Relaxed structures: I-42d CuGaTe2(110) on P-62m SrAs(10-10)

2 cells of CuGaTe2(110) on 2 of SrAs(10-10), with [1-10] along [1-210]; the film is strained by +4.3% and −2.7% in the plane and −1.2% along its normal. The learned potential PET-MAD placed the film on the substrate, for up to three pairs of terminations. DFT then relaxed up to 6 Å on each side of the interface, with the rest of the substrate held and the rest of the film rigid, and the same atoms of each slab alone.

The interface (48 As, 22 Cu, 22 Ga, 48 Sr and 44 Te atoms), relaxed in r2SCAN+rVV10:
184
Lattice="0 8.2628 0 -12.4844 0 0 0 0 64" pbc="T T F"
Sr -9.363 2.33 7.18
Sr -3.121 2.33 7.18
As -11.238 0.028 7.272
As -7.496 0.028 7.267
As -4.996 0.028 7.272
As -1.254 0.028 7.267
Sr -6.241 5.605 7.408
Sr 0.001 5.605 7.408
As -10.617 4.143 9.466
As -8.106 4.144 9.463
As -4.375 4.143 9.466
As -1.864 4.144 9.463
Sr -6.246 1.588 9.62
Sr -0.003 1.588 9.62
Sr -9.364 7.087 9.56
Sr -3.122 7.087 9.56
Sr -6.242 5.413 11.773
Sr 0 5.413 11.773
As -11.208 0 11.938
As -7.519 0 11.938
As -4.966 0 11.938
As -1.277 0 11.938
Sr -9.363 2.665 12.093
Sr -3.121 2.665 12.093
Sr -9.363 6.796 14.168
Sr -3.121 6.796 14.168
As -11.208 4.131 14.323
As -7.519 4.131 14.323
As -4.966 4.131 14.323
As -1.277 4.131 14.323
Sr -6.242 1.282 14.488
Sr 0 1.282 14.488
As -10.609 0 16.708
As -8.118 0 16.708
As -4.367 0 16.708
As -1.875 0 16.708
Sr -9.363 2.934 16.708
Sr -3.121 2.934 16.708
Sr -6.242 5.699 16.708
Sr 0 5.699 16.708
Sr -6.242 1.282 18.929
Sr 0 1.282 18.929
As -11.208 4.131 19.093
As -7.519 4.131 19.093
As -4.966 4.131 19.093
As -1.277 4.131 19.093
Sr -9.363 6.796 19.249
Sr -3.121 6.796 19.249
Sr -9.363 2.665 21.323
Sr -3.121 2.665 21.323
As -11.208 0 21.479
As -7.519 0 21.479
As -4.966 0 21.479
As -1.277 0 21.479
Sr -6.242 5.413 21.643
Sr 0 5.413 21.643
Sr -6.242 1.568 23.864
Sr 0 1.568 23.864
As -10.609 4.131 23.864
As -8.118 4.131 23.864
As -4.367 4.131 23.864
As -1.875 4.131 23.864
Sr -9.363 7.065 23.864
Sr -3.121 7.065 23.864
Sr -6.242 5.413 26.084
Sr 0 5.413 26.084
As -11.208 0 26.249
As -7.519 0 26.249
As -4.966 0 26.249
As -1.277 0 26.249
Sr -9.363 2.665 26.404
Sr -3.121 2.665 26.404
Sr -9.363 6.796 28.479
Sr -3.121 6.796 28.479
As -11.208 4.131 28.634
As -7.519 4.131 28.634
As -4.966 4.131 28.634
As -1.277 4.131 28.634
Sr -6.242 1.282 28.799
Sr 0 1.282 28.799
Sr -3.12 2.822 30.944
Sr -12.452 5.763 30.902
As -10.587 0.041 31.031
As -8.062 0.011 31.046
Sr -6.245 5.709 30.983
As -4.41 8.221 31.044
As -1.884 8.244 30.968
Sr -9.396 2.898 31.064
As -1.129 3.862 32.854
Sr -3.019 6.58 33.294
As -7.449 4.018 33.395
As -4.97 4.063 33.352
Sr -9.415 6.687 33.412
Sr -6.193 1.177 33.514
As -11.204 3.998 33.525
Sr -12.449 1.091 33.557
Ga -0.133 5.911 34.289
Te -8.874 0.832 35.445
Te -2.661 0.961 35.361
Ga -4.076 3.215 35.504
Cu -10.338 3.014 35.57
Te -8.514 4.805 35.699
Te -2.352 5.128 36.082
Cu -3.622 7.262 36.504
Cu -1.018 0.575 37.515
Te -11.72 6.981 37.48
Ga -7.333 0.787 37.572
Te -11.908 2.679 37.594
Te -5.567 2.789 37.685
Te -5.768 6.887 37.673
Cu -7.139 4.728 37.8
Ga -0.665 4.955 38.105
Te -2.463 0.725 39.653
Ga -10.326 2.736 39.732
Te -8.802 4.913 39.711
Cu -10.383 6.964 39.682
Te -8.738 0.659 39.804
Cu -4.06 2.692 39.756
Ga -4.077 6.914 39.76
Te -2.557 4.748 39.92
Cu -7.201 0.706 41.848
Te -5.622 2.719 41.797
Cu -0.959 4.838 41.848
Te -11.865 6.85 41.797
Ga -0.953 0.707 41.852
Te -11.864 2.827 41.901
Ga -7.196 4.838 41.852
Te -5.622 6.959 41.901
Te -8.74 0.764 43.894
Cu -10.323 2.771 43.945
Ga -4.074 2.774 43.946
Te -2.498 4.895 43.894
Ga -10.316 6.906 43.946
Cu -4.081 6.903 43.945
Te -2.504 0.653 43.999
Te -8.747 4.784 43.999
Ga -7.196 0.707 46.046
Cu -0.959 0.706 46.042
Te -11.865 2.719 45.992
Cu -7.201 4.838 46.042
Ga -0.953 4.838 46.046
Te -5.622 6.85 45.992
Te -5.622 2.827 46.095
Te -11.864 6.959 46.095
Te -2.498 0.764 48.088
Ga -10.316 2.774 48.14
Cu -4.081 2.771 48.139
Te -8.74 4.895 48.088
Cu -10.323 6.903 48.139
Ga -4.074 6.906 48.14
Te -8.747 0.653 48.193
Te -2.504 4.784 48.193
Cu -7.201 0.706 50.236
Ga -0.953 0.707 50.24
Te -5.622 2.719 50.186
Ga -7.196 4.838 50.24
Cu -0.959 4.838 50.236
Te -11.865 6.85 50.186
Te -11.864 2.827 50.289
Te -5.622 6.959 50.289
Te -8.726 0.747 52.276
Cu -10.316 2.754 52.348
Ga -4.093 2.786 52.339
Te -2.483 4.878 52.276
Ga -10.335 6.917 52.339
Cu -4.074 6.885 52.348
Te -2.518 0.663 52.397
Te -8.76 4.795 52.397
Ga -7.144 0.664 54.415
Te -11.91 2.623 54.367
Ga -0.902 4.795 54.415
Te -5.668 6.754 54.367
Te -5.676 2.845 54.458
Te -11.918 6.976 54.458
Cu -1.166 0.664 54.595
Cu -7.408 4.795 54.595
Cu -3.62 2.681 55.878
Ga -9.82 2.865 55.903
Cu -9.863 6.813 55.878
Ga -3.577 6.996 55.903
Te -8.635 0.655 56.569
Te -2.393 4.786 56.569
Te -2.404 0.74 56.847
Te -8.646 4.871 56.847

The strained slab of I-42d CuGaTe2(110) alone (22 Cu, 22 Ga and 44 Te atoms), relaxed in r2SCAN+rVV10:
88
Lattice="0 8.2628 0 -12.4844 0 0 0 0 35.84" pbc="T T F"
Te -8.644 4.782 7.15
Te -2.402 0.652 7.15
Te -8.656 0.749 7.384
Te -2.414 4.881 7.384
Ga -3.591 2.665 8.051
Cu -9.872 2.842 8.069
Ga -9.833 6.795 8.051
Cu -3.63 6.974 8.069
Cu -1.142 0.738 9.383
Cu -7.385 4.87 9.383
Ga -7.148 0.727 9.54
Te -11.908 2.679 9.498
Ga -0.905 4.857 9.54
Te -5.665 6.811 9.499
Te -5.67 2.909 9.593
Te -11.912 7.04 9.592
Te -2.518 0.742 11.564
Ga -10.325 2.743 11.627
Cu -4.076 2.78 11.612
Te -8.76 4.874 11.564
Cu -10.319 6.912 11.612
Ga -4.083 6.874 11.627
Te -8.723 0.646 11.684
Te -2.481 4.777 11.684
Cu -7.199 0.693 13.724
Ga -0.951 0.694 13.728
Te -5.62 2.705 13.674
Ga -7.193 4.825 13.728
Cu -0.957 4.824 13.724
Te -11.863 6.837 13.674
Te -11.862 2.814 13.777
Te -5.62 6.946 13.777
Te -8.738 0.751 15.77
Cu -10.321 2.758 15.822
Ga -4.072 2.761 15.823
Te -2.495 4.882 15.77
Ga -10.314 6.892 15.823
Cu -4.079 6.89 15.822
Te -2.502 0.64 15.875
Te -8.744 4.771 15.875
Ga -7.193 0.694 17.922
Cu -0.957 0.693 17.918
Te -11.863 2.705 17.868
Cu -7.199 4.824 17.918
Ga -0.951 4.825 17.922
Te -5.62 6.837 17.868
Te -5.62 2.814 17.972
Te -11.862 6.946 17.972
Te -2.495 0.751 19.964
Ga -10.314 2.761 20.017
Cu -4.079 2.758 20.016
Te -8.738 4.882 19.964
Cu -10.321 6.89 20.016
Ga -4.072 6.892 20.017
Te -8.744 0.64 20.069
Te -2.502 4.771 20.069
Cu -7.199 0.693 22.112
Ga -0.951 0.694 22.116
Te -5.62 2.705 22.062
Ga -7.193 4.825 22.116
Cu -0.957 4.824 22.112
Te -11.863 6.837 22.062
Te -11.862 2.814 22.166
Te -5.62 6.946 22.166
Te -8.723 0.733 24.153
Cu -10.314 2.74 24.224
Ga -4.091 2.772 24.216
Te -2.481 4.865 24.153
Ga -10.333 6.904 24.216
Cu -4.072 6.872 24.224
Te -2.515 0.65 24.273
Te -8.758 4.781 24.273
Te -11.908 2.61 26.243
Te -5.666 6.741 26.243
Ga -7.142 0.651 26.291
Te -5.673 2.832 26.334
Ga -0.9 4.782 26.291
Te -11.916 6.963 26.334
Cu -1.164 0.651 26.471
Cu -7.406 4.782 26.471
Cu -3.618 2.668 27.754
Ga -9.817 2.852 27.779
Cu -9.86 6.8 27.754
Ga -3.575 6.983 27.779
Te -8.633 0.642 28.445
Te -2.39 4.773 28.445
Te -2.401 0.727 28.724
Te -8.644 4.858 28.724
